Relaxed structures: C2/m TaAs2(100) on I-42d ZnGeP2(110)

3 cells of TaAs2(100) on 2 of ZnGeP2(110), with [001] along [1-10]; the film is strained by +4.5% and −1.3% in the plane and −0.7% along its normal. The learned potential PET-MAD placed the film on the substrate, for up to three pairs of terminations. DFT then relaxed up to 6 Å on each side of the interface, with the rest of the substrate held and the rest of the film rigid, and the same atoms of each slab alone.

The interface (36 As, 24 Ge, 48 P, 18 Ta and 24 Zn atoms), relaxed in r2SCAN+rVV10:
150
Lattice="4.4856 6.2368 0 -8.6715 6.2368 0 0 0 48" pbc="T T F"
P -5.488 8.637 7.092
P 1.09 8.637 7.092
P -7.687 5.587 7.33
P -1.108 5.587 7.33
Zn -1.378 3.268 7.796
Ge -5.652 6.553 7.816
Ge 0.927 6.553 7.816
Zn -3.471 9.505 7.796
Zn -6.385 9.316 9.228
Zn 0.194 9.316 9.228
P -4.31 5.442 9.321
P 2.269 5.442 9.321
Ge -2.125 6.244 9.319
Ge 4.454 6.244 9.319
P 0.045 2.339 9.379
P -2.048 8.576 9.379
P -3.247 2.358 11.263
Ge -1.044 3.129 11.276
P -1.039 5.459 11.253
Zn -5.397 6.234 11.282
Zn 1.181 6.234 11.282
P -5.34 8.594 11.263
Ge -3.137 9.366 11.276
P -3.132 11.696 11.253
Zn 0 0 13.189
P 0.047 2.352 13.173
Ge -4.336 3.118 13.189
Ge 2.243 3.118 13.189
P -4.308 5.444 13.205
P 2.271 5.444 13.205
Zn -2.093 6.237 13.189
P -2.046 8.589 13.173
Zn -1.046 3.118 15.109
P -7.578 5.47 15.125
P -1 5.47 15.125
Ge -5.382 6.237 15.109
Ge 1.196 6.237 15.109
P -5.354 8.562 15.093
P 1.224 8.563 15.093
Zn -3.139 9.355 15.109
Ge 0 0 17.03
P 0.028 2.326 17.046
Zn -4.336 3.118 17.03
Zn 2.243 3.118 17.03
P -4.289 5.47 17.014
P 2.29 5.47 17.014
Ge -2.093 6.237 17.03
P -2.065 8.562 17.046
P -1.018 5.444 18.934
P -3.111 11.681 18.934
P -3.242 2.352 18.966
Ge -1.046 3.118 18.95
Zn -5.382 6.237 18.95
Zn 1.196 6.237 18.95
P -5.335 8.589 18.966
Ge -3.139 9.355 18.95
Zn 0 0 20.871
P 0.047 2.352 20.855
Ge -4.336 3.118 20.871
Ge 2.243 3.118 20.871
P -4.308 5.444 20.887
P 2.271 5.444 20.887
Zn -2.093 6.237 20.871
P -2.046 8.589 20.855
Zn -1.046 3.118 22.792
P -7.578 5.47 22.808
P -1 5.47 22.808
Ge -5.382 6.237 22.792
Ge 1.196 6.237 22.792
P -5.354 8.562 22.776
P 1.224 8.563 22.776
Zn -3.139 9.355 22.792
P 0.084 2.319 24.687
Zn -4.326 3.152 24.688
P 2.285 5.438 24.699
P -4.311 5.505 24.738
Ge 4.466 6.233 24.71
Ge -2.102 6.287 24.701
P -2.047 8.622 24.734
Zn -6.376 9.335 24.719
P -3.161 2.273 26.521
Ge -1.023 3.153 26.541
P -1.043 5.451 26.591
Zn 1.211 6.178 26.666
Zn -5.498 6.268 26.67
P -5.247 8.619 26.66
Ge -3.078 9.408 26.683
P -3.23 11.759 26.699
Zn -2.446 6.111 28.308
P 0.204 2.53 28.438
Ge -4.169 3.004 28.435
Zn -0.274 0.199 28.501
Ge 2.382 3.312 28.504
P -1.963 8.421 28.487
P -4.625 5.244 28.606
P 1.962 5.751 28.928
As -2.897 2.359 30.533
As -5.099 7.915 30.538
As 0.281 3.638 30.558
As -5.554 4.571 30.717
As -2.188 5.855 30.72
Ta 3.01 4.259 30.925
Ta 0.323 6.251 30.947
As -8.48 6.37 30.895
Ta -2.658 8.551 30.946
Ta -0.688 2.119 32.439
Ta -3.51 4.274 32.425
Ta -6.378 6.381 32.432
As -0.532 8.316 32.485
As -3.482 10.455 32.5
As 2.271 6.215 32.584
As 1.952 2.764 32.917
As -3.754 6.98 32.916
As -0.873 4.803 32.967
As -2.383 2.795 34.447
As -5.246 4.897 34.44
As 0.515 0.721 34.461
As -1.063 7.649 34.809
As -3.98 9.734 34.835
As 1.796 5.534 34.86
Ta 0.248 3.376 34.979
Ta -2.632 5.481 34.965
Ta -5.529 7.566 34.965
As 2.385 3.315 36.543
As -0.506 5.394 36.543
Ta 3.937 5.475 36.454
As -3.396 7.472 36.543
Ta 1.047 7.554 36.454
Ta -1.844 9.633 36.454
As -0.814 1.912 37.007
As -3.705 3.991 37.007
As -6.595 6.07 37.007
As 2.192 6.097 38.438
As -0.698 8.175 38.438
As -3.589 10.255 38.438
As -1.007 4.689 38.831
As -3.897 6.768 38.831
As -6.788 8.847 38.831
Ta 0.337 0.47 39.061
Ta -2.554 2.549 39.061
Ta -5.444 4.628 39.061
Ta 1.146 4.637 40.357
Ta -1.745 6.716 40.357
Ta -4.635 8.795 40.357
As -0.413 2.476 40.661
As -3.303 4.555 40.661
As -6.194 6.634 40.661
As 0.733 7.106 40.943
As -2.158 9.185 40.943
As -5.048 11.264 40.943

The strained slab of C2/m TaAs2(100) alone (36 As and 18 Ta atoms), relaxed in r2SCAN+rVV10:
54
Lattice="4.4856 6.2368 0 -8.6715 6.2368 0 0 0 24" pbc="T T F"
As 0.589 3.88 6.597
As -2.301 5.959 6.597
As -5.192 8.038 6.597
As 0.091 0.141 7.048
As -2.799 2.22 7.048
As -5.69 4.299 7.048
Ta 2.993 4.173 7.352
Ta 0.103 6.252 7.352
Ta -2.788 8.331 7.352
Ta -0.62 2.201 8.674
Ta -3.51 4.28 8.674
Ta -6.401 6.359 8.674
As 2.333 6.304 8.821
As -0.558 8.383 8.821
As -3.448 10.462 8.821
As 1.975 2.76 9.263
As -0.915 4.838 9.263
As -3.806 6.917 9.263
As 0.517 0.731 10.713
As -2.374 2.81 10.713
As -5.264 4.889 10.713
As 1.81 5.58 11.146
As -1.08 7.659 11.146
As -3.971 9.738 11.146
Ta 0.246 3.403 11.261
Ta -2.645 5.482 11.261
Ta -5.535 7.561 11.261
Ta 3.94 5.493 12.747
Ta 1.05 7.572 12.747
Ta -1.841 9.651 12.747
As 2.388 3.333 12.836
As -0.503 5.411 12.836
As -3.393 7.49 12.836
As -0.812 1.93 13.3
As -3.702 4.009 13.3
As -6.592 6.088 13.3
As 2.195 6.114 14.731
As -0.696 8.193 14.731
As -3.586 10.272 14.731
As 1.886 2.628 15.124
As -1.004 4.707 15.124
As -3.895 6.786 15.124
Ta 0.34 0.488 15.354
Ta -2.551 2.567 15.354
Ta -5.441 4.645 15.354
Ta 1.149 4.655 16.65
Ta -1.742 6.734 16.65
Ta -4.632 8.813 16.65
As -0.41 2.494 16.954
As -3.3 4.573 16.954
As -6.191 6.652 16.954
As 3.626 5.045 17.235
As 0.736 7.124 17.235
As -2.155 9.203 17.235
